Relaxed structures: P-3c1 Mg4Nb2O9(0001) on P63/mmc BN(0001)

1 cell of Mg4Nb2O9(0001) on 4 of BN(0001), with [2-1-10] along [11-20]; the film is strained by −2.6% and −2.6% in the plane and +1.8% along its normal. The learned potential PET-MAD placed the film on the substrate, for up to three pairs of terminations. DFT then relaxed up to 6 Å on each side of the interface, with the rest of the substrate held and the rest of the film rigid, and the same atoms of each slab alone.

The interface (24 B, 12 Mg, 24 N, 6 Nb and 27 O atoms), relaxed in r2SCAN+rVV10:
93
Lattice="5.0046 0 0 -2.5023 4.3341 0 0 0 53.76" pbc="T T F"
N 1.268 0.723 7.369
N 3.77 0.723 7.369
B 0.017 1.445 7.37
B 2.519 1.445 7.37
N 0.016 2.89 7.369
N 2.519 2.89 7.369
B -1.234 3.612 7.37
B 1.268 3.612 7.37
B 1.242 0.713 10.693
B 3.744 0.713 10.693
N -0.01 1.436 10.693
N 2.493 1.436 10.693
B -0.01 2.88 10.693
B 2.493 2.88 10.693
N -1.261 3.603 10.693
N 1.241 3.603 10.693
N 1.251 0.722 14.061
N 3.753 0.722 14.061
B 0 1.445 14.061
B 2.502 1.445 14.061
N 0 2.889 14.061
N 2.502 2.889 14.061
B -1.251 3.612 14.061
B 1.251 3.612 14.061
B 1.251 0.722 17.297
B 3.753 0.722 17.297
N 0 1.445 17.297
N 2.502 1.445 17.297
B 0 2.889 17.297
B 2.502 2.889 17.297
N -1.251 3.612 17.297
N 1.251 3.612 17.297
N 1.254 0.725 20.617
N 3.756 0.725 20.617
B 0.003 1.448 20.616
B 2.506 1.448 20.613
N 0.003 2.892 20.613
N 2.505 2.892 20.617
B -1.248 3.615 20.617
B 1.254 3.615 20.617
B 1.243 0.722 23.938
B 3.768 0.726 23.937
N 0.005 1.452 23.891
B 0.002 2.897 23.924
B 2.503 2.91 23.938
N -1.25 3.618 23.891
N 1.252 3.622 23.891
N 2.505 1.453 24.06
Mg 2.513 1.454 26.495
O -0.691 1.5 26.974
O 1.573 2.99 26.974
O -0.85 4.206 26.974
Nb 0.011 0.01 27.85
Mg 0.011 2.899 28.37
O 3.529 0.005 29.34
O 0.75 1.299 29.34
O -1.744 3.059 29.34
Mg 2.513 1.454 30.221
Nb 0.011 0.01 30.851
O 1.699 0.127 31.691
O 4.07 1.414 31.691
O 1.771 2.823 31.691
Mg 0.011 2.9 32.684
Mg 2.514 1.454 33.098
O 0.753 1.531 34.091
O -1.545 2.941 34.089
O 0.824 4.227 34.092
Nb 0.012 0.009 34.922
Mg 0.012 2.899 35.585
O 1.476 0.015 36.438
O -0.727 1.276 36.437
O 1.786 3.071 36.438
Mg 2.513 1.454 37.3
Nb 0.011 0.009 37.953
O 3.328 0.127 38.786
O 0.955 1.412 38.789
O 3.254 2.824 38.79
Mg 0.011 2.899 39.78
Mg 2.513 1.454 40.195
O -0.734 1.529 41.188
O 1.567 2.943 41.186
O -0.803 4.226 41.187
Nb 0.012 0.009 42.026
Mg 0.011 2.899 42.651
O 3.533 0.01 43.539
O 0.751 1.291 43.539
O -1.753 3.059 43.536
Mg 2.513 1.453 44.492
Nb 0.011 0.007 45.038
O 1.658 0.147 45.903
O 4.069 1.363 45.906
O 1.811 2.844 45.901
Mg 0.011 2.896 46.351

The strained slab of P-3c1 Mg4Nb2O9(0001) alone (12 Mg, 6 Nb and 27 O atoms), relaxed in r2SCAN+rVV10:
45
Lattice="5.0046 0 0 -2.5023 4.3341 0 0 0 33.6" pbc="T T F"
Mg 2.518 1.454 6.92
O -0.681 1.505 7.337
O 1.571 2.994 7.335
O -0.845 4.199 7.337
Nb 0.015 0.009 8.205
Mg 0.015 2.899 8.735
O 3.534 0.009 9.7
O 0.758 1.298 9.7
O -1.743 3.057 9.7
Mg 2.518 1.455 10.586
Nb 0.017 0.01 11.211
O 1.705 0.128 12.052
O 4.076 1.415 12.051
O 1.777 2.823 12.052
Mg 0.017 2.9 13.045
Mg 2.519 1.455 13.458
O -1.539 2.941 14.45
O 0.759 1.531 14.451
O 0.83 4.228 14.453
Nb 0.017 0.01 15.283
Mg 0.017 2.9 15.945
O 1.482 0.016 16.798
O -0.722 1.276 16.797
O 1.792 3.071 16.799
Mg 2.519 1.454 17.66
Nb 0.017 0.01 18.314
O 3.333 0.127 19.146
O 0.961 1.413 19.149
O 3.26 2.824 19.151
Mg 0.016 2.9 20.141
Mg 2.518 1.455 20.555
O -0.728 1.529 21.549
O 1.572 2.943 21.547
O -0.797 4.226 21.547
Nb 0.017 0.01 22.386
Mg 0.017 2.899 23.012
O 3.539 0.011 23.899
O 0.757 1.292 23.9
O -1.747 3.06 23.897
Mg 2.519 1.453 24.853
Nb 0.017 0.008 25.399
O 1.664 0.148 26.264
O 4.075 1.363 26.267
O 1.817 2.844 26.261
Mg 0.017 2.897 26.712
